Relaxed structures from a DFT study of Ce in place of Zr at the 180° domain wall on (010) in polar orthorhombic (Pca21) ZrO2

They can include metastable forms and reference structures, such as a clean host or a free molecule. Learned potentials proposed many of the starting structures, and made any amorphous part.

The defect with the wall at one place (CeO176Zr87), relaxed in r2SCAN+rVV10:
264
Lattice="5.0826 5.2714 0 -5.0826 5.2714 0 0.0003 -0.0006 55.8337" pbc="T T T"
O -1.303 1.56 0.084
O -3.844 6.342 0.083
O 1.238 6.342 0.083
O -1.303 6.831 0.084
Zr 0.006 2.651 1.271
Zr -2.536 5.249 1.271
Zr 2.547 5.25 1.271
Zr 0.006 7.922 1.271
O -1.278 3.668 2.546
O -3.819 4.231 2.547
O 1.263 4.231 2.547
O -1.278 8.94 2.546
O 1.259 1.63 2.551
O -1.282 6.269 2.551
O 3.8 6.269 2.551
O 1.259 6.901 2.55
Zr 2.524 2.646 3.821
Zr -0.018 5.252 3.821
Zr 2.524 7.918 3.821
Zr -0.018 10.523 3.821
O -1.252 1.559 5.015
O -3.793 6.338 5.014
O 1.29 6.338 5.014
O -1.252 6.83 5.015
O 1.375 3.742 5.162
O -1.167 4.155 5.161
O 3.916 4.155 5.161
O 1.375 9.013 5.162
Zr 0.079 2.521 6.298
Zr -2.463 5.375 6.298
Zr 2.62 5.376 6.298
Zr 0.079 7.793 6.298
O 1.814 1.881 7.333
O -0.727 6.014 7.333
O 4.355 6.014 7.333
O 1.814 7.153 7.333
O -0.774 3.393 7.921
O -3.316 4.503 7.921
O 1.767 4.503 7.921
O -0.775 8.664 7.921
Zr -2.52 2.775 8.977
Zr 2.562 2.775 8.977
Zr 0.021 5.121 8.977
Zr 0.021 10.393 8.977
O -1.232 1.431 9.989
O -3.773 6.465 9.989
O 1.31 6.465 9.989
O -1.232 6.702 9.989
O 1.311 3.836 10.341
O -1.231 4.061 10.34
O 3.852 4.06 10.341
O 1.311 9.107 10.341
Zr 0.033 2.476 11.348
Zr -2.508 5.421 11.348
Zr 2.575 5.42 11.348
Zr 0.033 7.747 11.348
O 1.851 1.921 12.356
O -0.69 5.975 12.355
O 4.393 5.975 12.355
O 1.851 7.192 12.356
O -0.688 3.339 13.039
O -3.229 4.557 13.038
O 1.854 4.557 13.039
O -0.688 8.611 13.039
Zr -2.506 2.785 14.042
Zr 2.577 2.785 14.042
Zr 0.036 5.112 14.042
Zr 0.036 10.383 14.042
O -1.229 1.425 15.054
O -3.77 6.472 15.053
O 1.313 6.472 15.053
O -1.228 6.697 15.053
O 1.315 3.829 15.405
O -1.226 4.068 15.405
O 3.856 4.068 15.405
O 1.315 9.1 15.405
Zr 0.025 2.486 16.413
Zr -2.516 5.412 16.413
Zr 2.567 5.412 16.413
Zr 0.025 7.757 16.413
O 1.769 1.867 17.474
O -0.772 6.031 17.475
O 4.31 6.031 17.474
O 1.769 7.138 17.474
O -0.719 3.38 18.061
O -3.261 4.518 18.06
O 1.822 4.518 18.06
O -0.719 8.652 18.061
Zr -2.454 2.741 19.092
Zr 2.629 2.741 19.092
Zr 0.088 5.158 19.091
Zr 0.088 10.429 19.092
O -1.162 1.52 20.233
O -3.703 6.38 20.232
O 1.379 6.38 20.232
O -1.162 6.791 20.233
O 1.304 3.706 20.38
O -1.238 4.195 20.379
O 3.845 4.195 20.379
O 1.304 8.977 20.379
Zr -0.003 2.614 21.567
Zr -2.542 5.288 21.567
Zr 2.54 5.288 21.567
Zr -0.003 7.886 21.567
O 1.283 1.599 22.843
O -1.254 3.636 22.846
O -3.795 4.269 22.846
O 1.287 4.269 22.846
O -1.258 6.306 22.843
O 3.824 6.306 22.843
O 1.283 6.87 22.843
O -1.254 8.907 22.846
Zr -2.517 2.619 24.117
Zr -5.056 5.288 24.117
Zr 0.026 5.288 24.117
Zr -2.516 7.89 24.117
O 1.262 3.709 25.31
O -1.279 4.199 25.309
O 3.803 4.199 25.309
O 1.262 8.981 25.31
O -1.364 1.524 25.457
O -3.905 6.384 25.457
O 1.178 6.384 25.457
O -1.363 6.796 25.457
Zr -0.068 2.747 26.593
Zr -2.608 5.163 26.593
Zr 2.474 5.162 26.593
Zr -0.067 8.018 26.593
O -1.806 3.384 27.625
O -4.347 4.527 27.624
O 0.736 4.526 27.625
O -1.806 8.655 27.624
O 0.786 1.877 28.217
O -1.755 6.033 28.218
O 3.328 6.033 28.217
O 0.786 7.149 28.217
Zr -0.004 0.148 29.272
Zr -0.004 5.42 29.273
Zr -2.546 7.763 29.273
Zr 2.537 7.762 29.273
O 1.25 3.84 30.281
O -1.292 4.071 30.279
O 3.791 4.071 30.278
O 1.25 9.112 30.277
O -1.292 1.427 30.639
O -3.833 6.483 30.636
O 1.25 6.482 30.636
O -1.292 6.7 30.637
Zr -0.016 2.793 31.639
Zr -2.559 5.116 31.639
Zr 2.528 5.117 31.641
Zr -0.016 8.069 31.638
O -1.85 3.337 32.634
O -4.398 4.58 32.63
O 0.695 4.57 32.64
O -1.849 8.608 32.636
O 0.694 1.936 33.341
O -1.839 5.976 33.34
O 3.238 5.966 33.348
O 0.704 7.205 33.332
Zr 0 0.158 34.348
Zr -0.004 5.444 34.328
Zr -2.552 7.746 34.336
Zr 2.543 7.745 34.336
O 1.264 3.869 35.329
O -1.271 4.048 35.313
O 3.8 4.037 35.338
O 1.27 9.132 35.284
O -1.286 1.407 35.726
O -3.819 6.502 35.703
O 1.25 6.511 35.711
O -1.287 6.695 35.712
Zr -0.016 2.818 36.693
Zr -2.511 5.116 36.686
Zr 2.508 5.107 36.686
Zr 0 8.069 36.687
O -4.316 4.559 37.594
O -1.831 3.358 37.717
O 0.664 4.613 37.68
O 3.312 3.435 37.789
O 0.738 1.997 38.377
O -1.882 5.994 38.422
O 3.073 6.046 38.398
O 0.619 7.271 38.458
Ce -0.078 0.114 39.368
Zr -0.031 5.441 39.425
Zr 2.486 7.781 39.438
Zr -2.558 7.75 39.456
O 1.208 3.874 40.407
O -1.321 4.066 40.425
O 3.713 3.996 40.52
O 1.246 9.08 40.514
O -1.357 1.443 40.833
O 1.214 6.483 40.81
O -1.303 6.667 40.815
O -3.823 6.56 40.869
Zr -0.036 2.804 41.806
Zr -2.578 5.115 41.822
Zr 2.471 5.118 41.837
Zr -0.05 8.043 41.846
O -1.867 3.347 42.826
O 3.199 3.336 42.85
O 0.656 4.574 42.812
O 0.657 9.848 42.819
O 0.646 1.946 43.535
O -1.87 5.976 43.524
O 3.197 5.972 43.53
O 0.676 7.198 43.532
Zr -0.043 0.162 44.519
Zr -0.043 5.431 44.532
Zr -2.59 7.744 44.531
Zr 2.511 7.751 44.523
O 1.221 3.86 45.514
O -1.318 4.053 45.518
O 3.765 4.053 45.519
O 1.225 9.127 45.51
O -1.32 1.419 45.897
O -3.863 6.488 45.899
O 1.223 6.492 45.898
O -1.318 6.684 45.895
Zr -0.039 2.794 46.885
Zr -2.583 5.11 46.884
Zr 2.503 5.112 46.882
Zr -0.038 8.068 46.88
O -1.87 3.338 47.886
O 3.212 3.337 47.885
O 0.672 4.565 47.886
O 0.672 9.836 47.886
O 0.666 1.932 48.584
O -1.876 5.971 48.584
O 3.209 5.972 48.584
O 0.666 7.204 48.583
Zr -0.044 0.155 49.581
Zr -0.045 5.427 49.58
Zr -2.585 7.749 49.58
Zr 2.496 7.748 49.58
O 1.222 3.842 50.588
O -1.319 4.061 50.588
O 3.764 4.061 50.588
O 1.222 9.113 50.589
O -1.321 1.433 50.944
O -3.862 6.47 50.944
O 1.221 6.47 50.944
O -1.321 6.705 50.944
Zr -0.03 2.779 51.949
Zr -2.571 5.124 51.949
Zr 2.511 5.124 51.949
Zr -0.03 8.05 51.95
O -1.776 3.396 53.009
O -4.317 4.507 53.009
O 0.766 4.507 53.009
O -1.776 8.667 53.009
O 0.716 1.886 53.599
O -1.825 6.016 53.599
O 3.257 6.016 53.599
O 0.716 7.158 53.599
Zr -0.089 0.108 54.629
Zr -0.088 5.379 54.629
Zr -2.63 7.794 54.629
Zr 2.453 7.794 54.629
O 1.163 3.746 55.77
O -1.378 4.155 55.769
O 3.704 4.155 55.769
O 1.163 9.017 55.77

The defect with the wall at one place (CeO176Zr87), relaxed in r2SCAN+rVV10:
264
Lattice="5.0826 5.2714 0 -5.0826 5.2714 0 0.0003 -0.0006 55.8337" pbc="T T T"
O -1.341 1.563 0.058
O -3.882 6.344 0.058
O 1.2 6.344 0.058
O -1.341 6.835 0.058
Zr -0.036 2.654 1.247
Zr -2.577 5.253 1.247
Zr 2.506 5.253 1.247
Zr -0.036 7.926 1.247
O 1.218 1.634 2.524
O -1.321 3.671 2.524
O -3.862 4.236 2.525
O 1.221 4.236 2.524
O -1.323 6.273 2.525
O 3.759 6.273 2.525
O 1.218 6.906 2.525
O -1.321 8.942 2.524
Zr 2.476 2.653 3.798
Zr -0.066 5.253 3.798
Zr 5.017 5.253 3.798
Zr 2.476 7.925 3.798
O -1.303 1.562 4.989
O -3.844 6.345 4.989
O 1.239 6.345 4.99
O -1.303 6.833 4.99
O 1.321 3.748 5.137
O -1.22 4.159 5.138
O 3.862 4.159 5.137
O 1.321 9.019 5.138
Zr 0.025 2.526 6.274
Zr -2.516 5.381 6.274
Zr 2.566 5.381 6.274
Zr 0.025 7.797 6.274
O 1.762 1.889 7.306
O -0.779 6.018 7.307
O 4.304 6.017 7.305
O 1.763 7.16 7.306
O -0.829 3.395 7.898
O -3.371 4.511 7.898
O 1.712 4.511 7.898
O -0.829 8.667 7.898
Zr -2.58 2.783 8.954
Zr 2.503 2.781 8.954
Zr -0.038 5.125 8.955
Zr -0.039 10.396 8.953
O -1.293 1.433 9.959
O -3.833 6.473 9.96
O 1.249 6.474 9.961
O -1.293 6.705 9.963
O 1.249 3.845 10.318
O -1.293 4.063 10.318
O 3.79 4.061 10.317
O 1.249 9.117 10.32
Zr -0.028 2.476 11.32
Zr -2.572 5.428 11.323
Zr 2.516 5.429 11.321
Zr -0.028 7.752 11.321
O 1.805 1.936 12.319
O -0.74 5.976 12.323
O 4.353 5.966 12.312
O 1.805 7.207 12.317
O -0.749 3.341 13.014
O -3.283 4.578 13.03
O 1.794 4.569 13.022
O -0.739 8.609 13.023
Zr -2.587 2.799 14.019
Zr 2.508 2.798 14.018
Zr -0.041 5.101 14.009
Zr -0.044 10.387 14.03
O -1.314 1.413 14.968
O -3.845 6.507 15.021
O 1.227 6.497 14.996
O -1.308 6.676 15.012
O 1.243 3.85 15.395
O -1.295 4.035 15.393
O 3.775 4.044 15.386
O 1.242 9.137 15.408
Zr -0.044 2.476 16.371
Zr -2.552 5.438 16.368
Zr 2.467 5.428 16.368
Zr -0.028 7.726 16.377
O 4.27 5.987 17.279
O -0.71 5.933 17.363
O 1.786 7.186 17.401
O 1.726 1.839 17.472
O -0.665 3.275 18.14
O -3.12 4.499 18.08
O 1.836 4.551 18.105
O -0.783 8.548 18.061
Zr -2.53 2.765 19.119
Zr 2.513 2.796 19.139
Zr -0.013 5.106 19.109
Ce 0.033 10.432 19.052
O 1.276 6.479 20.11
O -1.253 6.671 20.091
O -1.292 1.466 20.198
O -3.757 6.55 20.203
O 1.258 3.878 20.498
O -1.258 4.064 20.492
O 1.312 9.102 20.517
O 3.778 3.986 20.552
Zr 0.006 2.503 21.529
Zr -2.514 5.428 21.521
Zr 2.534 5.432 21.506
Zr -0.009 7.742 21.489
O 1.839 1.938 22.534
O -0.701 5.972 22.495
O 4.381 5.969 22.503
O 1.823 7.199 22.51
O -0.72 3.348 23.214
O -3.242 4.573 23.212
O 1.825 4.569 23.208
O -0.691 8.6 23.219
Zr -2.554 2.794 24.207
Zr 2.547 2.802 24.214
Zr -0.001 5.115 24.216
Zr -0.001 10.383 24.202
O -1.268 1.419 25.193
O -3.809 6.492 25.203
O 1.274 6.493 25.201
O -1.264 6.685 25.197
O 1.274 3.861 25.579
O -1.266 4.053 25.581
O 3.819 4.057 25.582
O 1.276 9.127 25.58
Zr -0.005 2.477 26.563
Zr -2.546 5.433 26.565
Zr 2.54 5.435 26.567
Zr -0.004 7.751 26.568
O 1.828 1.936 27.567
O -0.714 5.979 27.569
O 4.368 5.98 27.568
O 1.827 7.207 27.569
O -0.707 3.34 28.266
O -3.25 4.573 28.266
O 1.834 4.574 28.267
O -0.708 8.613 28.267
Zr -2.537 2.796 29.263
Zr 2.544 2.795 29.262
Zr 0.003 5.117 29.262
Zr 0.003 10.389 29.264
O -1.263 1.43 30.27
O -3.805 6.483 30.27
O 1.278 6.483 30.27
O -1.264 6.702 30.27
O 1.28 3.839 30.626
O -1.262 4.074 30.626
O 3.821 4.074 30.626
O 1.28 9.111 30.626
Zr -0.01 2.493 31.631
Zr -2.551 5.42 31.631
Zr 2.531 5.42 31.631
Zr -0.01 7.764 31.631
O 1.737 1.876 32.69
O -0.804 6.036 32.69
O 4.278 6.036 32.69
O 1.737 7.148 32.69
O -0.754 3.385 33.281
O -3.295 4.527 33.281
O 1.788 4.527 33.281
O -0.754 8.657 33.281
Zr -2.491 2.749 34.31
Zr 2.591 2.749 34.31
Zr 0.05 5.164 34.31
Zr 0.05 10.435 34.31
O -1.2 1.525 35.45
O -3.741 6.387 35.45
O 1.342 6.387 35.45
O -1.199 6.797 35.45
O 1.264 3.711 35.597
O -1.277 4.201 35.598
O 3.805 4.201 35.598
O 1.264 8.982 35.597
Zr -0.044 2.62 36.786
Zr -2.586 5.291 36.786
Zr 2.497 5.291 36.785
Zr -0.044 7.891 36.785
O 1.238 1.601 38.062
O -1.3 3.639 38.063
O -3.841 4.272 38.063
O 1.242 4.272 38.063
O -1.304 6.309 38.062
O 3.779 6.309 38.062
O 1.238 6.873 38.062
O -1.3 8.91 38.063
Zr 2.522 2.621 39.335
Zr -0.019 5.289 39.336
Zr 5.063 5.289 39.336
Zr 2.522 7.892 39.336
O 1.215 3.709 40.527
O -1.326 4.2 40.528
O 3.756 4.2 40.528
O 1.215 8.981 40.527
O -1.409 1.525 40.675
O -3.951 6.384 40.675
O 1.132 6.384 40.675
O -1.409 6.797 40.675
Zr -0.114 2.746 41.812
Zr -2.656 5.163 41.812
Zr 2.427 5.163 41.812
Zr -0.114 8.018 41.812
O -1.85 3.385 42.846
O 3.233 3.385 42.846
O 0.692 4.524 42.846
O 0.692 9.795 42.846
O 0.739 1.874 43.434
O -1.803 6.034 43.434
O 3.28 6.034 43.434
O 0.738 7.146 43.434
Zr -0.057 0.145 44.491
Zr -0.057 5.417 44.491
Zr -2.598 7.763 44.491
Zr 2.485 7.763 44.49
O 1.196 3.835 45.502
O -1.345 4.073 45.502
O 3.737 4.073 45.502
O 1.196 9.107 45.502
O -1.346 1.431 45.853
O -3.887 6.477 45.853
O 1.196 6.477 45.853
O -1.346 6.702 45.853
Zr -0.068 2.791 46.861
Zr -2.61 5.117 46.861
Zr 2.473 5.117 46.861
Zr -0.068 8.062 46.861
O -1.886 3.346 47.868
O 3.196 3.345 47.869
O 0.655 4.562 47.868
O 0.655 9.834 47.868
O 0.653 1.927 48.551
O -1.888 5.981 48.551
O 3.194 5.981 48.551
O 0.653 7.198 48.551
Zr -0.071 0.154 49.556
Zr -0.071 5.426 49.556
Zr -2.612 7.753 49.555
Zr 2.47 7.753 49.556
O 1.193 3.841 50.566
O -1.348 4.066 50.566
O 3.734 4.066 50.566
O 1.193 9.112 50.566
O -1.35 1.437 50.918
O -3.891 6.47 50.918
O 1.191 6.47 50.918
O -1.35 6.709 50.918
Zr -0.061 2.781 51.926
Zr -2.602 5.127 51.926
Zr 2.481 5.127 51.926
Zr -0.061 8.052 51.926
O -1.803 3.401 52.989
O 3.28 3.401 52.989
O -4.344 4.506 52.989
O 0.739 4.506 52.989
O 0.684 1.885 53.573
O -1.857 6.022 53.573
O 3.226 6.022 53.573
O 0.684 7.157 53.573
Zr 2.417 2.527 54.605
Zr -0.125 5.38 54.605
Zr 4.958 5.38 54.605
Zr 2.417 7.798 54.605
O 1.124 3.747 55.746
O -1.418 4.16 55.746
O 3.665 4.16 55.746
O 1.124 9.018 55.747

The defect with the wall at one place (CeO176Zr87), relaxed in r2SCAN+rVV10:
264
Lattice="5.0826 5.2714 0 -5.0826 5.2714 0 0.0003 -0.0006 55.8337" pbc="T T T"
O -1.299 1.559 0.068
O -3.841 6.341 0.068
O 1.242 6.341 0.068
O -1.299 6.831 0.068
Zr 0.01 2.651 1.255
Zr -2.532 5.25 1.255
Zr 2.55 5.25 1.255
Zr 0.01 7.922 1.255
O 1.263 1.631 2.534
O -1.273 3.668 2.531
O -3.814 4.231 2.531
O 1.268 4.231 2.531
O -1.278 6.269 2.534
O 3.804 6.269 2.534
O 1.263 6.902 2.534
O -1.273 8.94 2.531
Zr 2.528 2.647 3.805
Zr -0.014 5.252 3.805
Zr 2.528 7.919 3.805
Zr -0.014 10.523 3.805
O -1.248 1.56 4.998
O -3.789 6.339 4.998
O 1.294 6.339 4.997
O -1.247 6.831 4.998
O 1.378 3.743 5.145
O -1.164 4.156 5.145
O 3.919 4.156 5.145
O 1.378 9.014 5.145
Zr 0.083 2.522 6.281
Zr -2.459 5.377 6.281
Zr 2.624 5.377 6.281
Zr 0.083 7.793 6.281
O -0.723 6.016 7.316
O 4.36 6.016 7.316
O -3.264 7.154 7.316
O 1.818 7.154 7.316
O -0.769 3.394 7.904
O -3.31 4.504 7.904
O 1.772 4.504 7.904
O -0.769 8.665 7.904
Zr -2.514 2.776 8.96
Zr 2.569 2.776 8.96
Zr 0.027 5.122 8.96
Zr 0.027 10.394 8.96
O -1.225 1.432 9.972
O -3.766 6.466 9.972
O 1.317 6.466 9.972
O -1.225 6.704 9.972
O 1.318 3.837 10.323
O -1.224 4.061 10.323
O 3.859 4.061 10.323
O 1.318 9.108 10.323
Zr 0.041 2.477 11.33
Zr -2.501 5.422 11.33
Zr 2.582 5.422 11.33
Zr 0.041 7.748 11.33
O -0.681 5.976 12.338
O 4.401 5.976 12.338
O -3.222 7.194 12.338
O 1.86 7.193 12.338
O -0.678 3.34 13.021
O -3.22 4.558 13.021
O 1.863 4.558 13.022
O -0.679 8.612 13.021
Zr -2.496 2.785 14.025
Zr 2.587 2.786 14.025
Zr 0.045 5.113 14.025
Zr 0.045 10.384 14.025
O -1.219 1.425 15.036
O -3.76 6.473 15.034
O 1.323 6.472 15.036
O -1.218 6.697 15.036
O 1.325 3.831 15.388
O -1.216 4.068 15.388
O 3.866 4.067 15.388
O 1.325 9.102 15.387
Zr 0.037 2.486 16.395
Zr -2.504 5.414 16.394
Zr 2.578 5.412 16.395
Zr 0.036 7.758 16.396
O 1.785 1.87 17.454
O -0.759 6.03 17.459
O 4.324 6.03 17.454
O 1.782 7.138 17.456
O -0.702 3.379 18.044
O -3.247 4.517 18.038
O 1.838 4.518 18.047
O -0.706 8.65 18.045
Zr -2.44 2.742 19.071
Zr 2.641 2.741 19.077
Zr 0.104 5.16 19.076
Zr 0.102 10.427 19.071
O -1.148 1.518 20.213
O -3.687 6.382 20.203
O 1.396 6.382 20.217
O -1.148 6.794 20.226
O 1.319 3.708 20.369
O -1.225 4.196 20.358
O 3.861 4.195 20.365
O 1.318 8.979 20.355
Zr 0.009 2.61 21.545
Zr -2.526 5.297 21.545
Zr 2.561 5.29 21.55
Zr 0.016 7.896 21.555
O 1.304 1.603 22.81
O -1.231 3.644 22.826
O -3.784 4.271 22.809
O 1.317 4.267 22.846
O -1.248 6.308 22.842
O 3.844 6.306 22.822
O 1.298 6.867 22.829
O -1.236 8.907 22.838
Zr -2.495 2.626 24.096
Zr -5.033 5.281 24.105
Zr 0.054 5.294 24.087
Zr -2.51 7.89 24.103
O 1.285 3.713 25.315
O -1.251 4.217 25.289
O 3.822 4.2 25.316
O 1.279 8.976 25.265
O -1.344 1.542 25.436
O -3.874 6.379 25.408
O 1.184 6.394 25.446
O -1.357 6.827 25.471
Zr -0.073 2.779 26.595
Zr -2.543 5.208 26.571
Zr 2.469 5.169 26.567
Zr -0.04 8.031 26.589
O -4.212 4.484 27.557
O 0.773 4.562 27.633
O -1.73 3.469 27.671
O -1.665 8.804 27.759
O 0.88 1.909 28.141
O 3.244 6.189 28.136
O -1.739 6.101 28.213
O 0.746 7.197 28.262
Ce 4.992 5.36 29.223
Zr -0.027 5.422 29.296
Zr -2.552 7.774 29.325
Zr 2.496 7.817 29.294
O 1.189 3.843 30.3
O -1.338 4.1 30.327
O 3.697 4.023 30.428
O 1.23 9.06 30.4
O -1.371 1.463 30.676
O -3.837 6.542 30.718
O 1.206 6.464 30.667
O -1.314 6.693 30.672
Zr -0.052 2.792 31.688
Zr -2.598 5.124 31.706
Zr 2.452 5.125 31.726
Zr -0.063 8.038 31.729
O -1.87 3.348 32.712
O 3.204 3.34 32.746
O 0.656 4.564 32.7
O 0.66 9.84 32.71
O 0.657 1.934 33.406
O -1.861 5.982 33.397
O 3.211 5.98 33.399
O 0.686 7.186 33.402
Zr -0.046 0.159 34.401
Zr -0.047 5.428 34.413
Zr -2.594 7.744 34.413
Zr 2.507 7.752 34.403
O 1.215 3.857 35.395
O -1.323 4.052 35.399
O 3.76 4.054 35.403
O 1.219 9.124 35.392
O -1.325 1.417 35.776
O -3.869 6.487 35.781
O 1.217 6.491 35.779
O -1.323 6.682 35.777
Zr -0.047 2.794 36.765
Zr -2.59 5.107 36.765
Zr 2.496 5.11 36.764
Zr -0.045 8.067 36.761
O -1.887 3.33 37.759
O 3.194 3.329 37.758
O 0.654 4.571 37.759
O 0.655 9.841 37.76
O 0.656 1.936 38.471
O -1.886 5.965 38.471
O 3.199 5.966 38.47
O 0.656 7.208 38.47
Zr -0.041 0.16 39.464
Zr -0.041 5.432 39.462
Zr -2.582 7.742 39.462
Zr 2.499 7.741 39.463
O 1.224 3.857 40.447
O -1.317 4.045 40.447
O 3.766 4.045 40.447
O 1.224 9.128 40.447
O -1.318 1.409 40.835
O -3.86 6.492 40.836
O 1.223 6.492 40.835
O -1.318 6.681 40.835
Zr -0.039 2.796 41.815
Zr -2.581 5.106 41.816
Zr 2.502 5.106 41.816
Zr -0.04 8.067 41.816
O -1.882 3.33 42.81
O 3.2 3.33 42.81
O 0.659 4.572 42.81
O 0.659 9.843 42.81
O 0.658 1.937 43.524
O -1.883 5.965 43.524
O 3.2 5.964 43.524
O 0.659 7.208 43.524
Zr -0.038 0.16 44.515
Zr -0.038 5.431 44.515
Zr -2.579 7.742 44.515
Zr 2.504 7.742 44.515
O 1.228 3.856 45.501
O -1.313 4.046 45.501
O 3.769 4.046 45.501
O 1.228 9.127 45.501
O -1.314 1.411 45.887
O -3.856 6.49 45.887
O 1.227 6.49 45.887
O -1.314 6.683 45.887
Zr -0.034 2.794 46.869
Zr -2.576 5.107 46.869
Zr 2.507 5.108 46.869
Zr -0.034 8.065 46.869
O -1.867 3.336 47.871
O 3.215 3.336 47.871
O 0.674 4.565 47.871
O 0.674 9.837 47.871
O 0.668 1.932 48.571
O -1.873 5.969 48.571
O 3.209 5.969 48.571
O 0.668 7.204 48.571
Zr -0.041 0.154 49.566
Zr -0.041 5.426 49.566
Zr -2.582 7.747 49.566
Zr 2.5 7.747 49.566
O 1.226 3.842 50.573
O -1.315 4.059 50.573
O 3.768 4.059 50.573
O 1.226 9.113 50.573
O -1.317 1.431 50.93
O -3.858 6.469 50.93
O 1.224 6.469 50.93
O -1.317 6.703 50.93
Zr -0.026 2.778 51.934
Zr -2.568 5.122 51.934
Zr 2.515 5.122 51.934
Zr -0.026 8.05 51.934
O -1.774 3.394 52.993
O -4.316 4.507 52.992
O 0.767 4.507 52.993
O -1.774 8.665 52.993
O 0.717 1.886 53.585
O -1.825 6.014 53.585
O 3.258 6.014 53.585
O 0.717 7.158 53.585
Zr -0.085 0.107 54.613
Zr -0.085 5.379 54.613
Zr -2.626 7.793 54.614
Zr 2.456 7.793 54.614
O 1.165 3.745 55.753
O -1.377 4.154 55.753
O 3.706 4.154 55.753
O 1.165 9.017 55.753
